Relaxed crystal structures

CdIn3AsTe4 (P1), relaxed in r2SCAN:
{"group": "P1", "cell": {"a": 6.29, "b": 7.66, "c": 7.715, "alpha": 80.73, "beta": 66.17, "gamma": 65.86}, "sites": [["Cd", "1a", 0, 0, 0], ["In", "1a", 0.22, 0.388, 0.1979], ["In", "1a", 0.4014, 0.8127, 0.3915], ["In", "1a", 0.6014, 0.1945, 0.5852], ["As", "1a", 0.5607, 0.0963, 0.2915], ["Te", "1a", 0.1302, 0.327, 0.8876], ["Te", "1a", 0.3993, 0.6871, 0.0696], ["Te", "1a", 0.7588, 0.5068, 0.518], ["Te", "1a", 0.9421, 0.8731, 0.6985]]}
